Relaxed point defects in In4As3P (P-43m)

Each is one defect in a periodic cell, named by the atoms that it adds and removes. Nearby atoms may have rearranged, and its site needn't be the most stable one. Unless it was free, the lattice is the bulk crystal's, which may come from another functional.

One interstitial Pd atom (As24In32P8Pd), relaxed in r2SCAN+rVV10 with the lattice free:
65
Lattice="12.0917 0.0023 -0.0003 0.0023 12.0917 -0.0003 -0.0003 -0.0003 12.078" pbc="T T T"
In 10.547 4.571 1.393
In 4.573 10.545 1.393
In 1.476 1.474 1.454
In 7.505 1.475 1.461
In 4.56 4.558 1.468
In 1.477 7.503 1.461
In 7.531 7.528 1.462
In 10.614 10.611 1.481
As 6.041 3.019 3
As 12.039 3.086 2.97
As 3.021 6.038 3
As 9.056 6.029 2.989
As 12.079 9.032 2.989
As 6.031 9.053 2.989
As 3.088 12.036 2.97
As 9.034 12.077 2.989
Pd 1.007 1.005 4.201
In 4.561 1.464 4.521
In 10.49 1.495 4.55
In 1.466 4.558 4.521
In 7.521 4.554 4.529
In 4.556 7.519 4.529
In 10.596 7.503 4.524
In 1.497 10.487 4.55
In 7.506 10.593 4.524
As 2.993 2.99 6.001
P 6.032 6.029 6.014
P 12.088 6.045 6.025
As 9.035 9.032 5.988
P 6.048 12.086 6.025
As 9.041 3.048 6.053
As 3.05 9.038 6.053
P 12.054 12.051 6.09
In 1.46 1.457 7.522
In 7.52 1.479 7.518
In 4.535 4.532 7.478
In 10.611 4.565 7.52
In 1.481 7.518 7.518
In 7.514 7.511 7.502
In 10.544 10.542 7.502
In 4.567 10.609 7.52
As 6.021 3.016 9.031
As 12.088 3.022 9.048
As 3.019 6.018 9.031
As 9.059 6.045 9.042
As 6.047 9.057 9.042
As 12.08 9.06 9.033
As 3.024 12.086 9.048
As 9.063 12.078 9.033
In 4.545 1.486 10.578
In 10.601 1.472 10.56
In 1.488 4.543 10.578
In 7.513 4.55 10.556
In 4.552 7.51 10.556
In 10.595 7.537 10.572
In 1.474 10.598 10.56
In 7.54 10.592 10.572
As 9.036 2.992 12.03
P 12.084 6.041 12.037
As 2.994 9.033 12.03
P 6.043 12.082 12.037
As 3.021 3.018 12.073
P 6.043 6.04 12.053
As 9.074 9.071 12.071
P 12.086 12.084 12.051
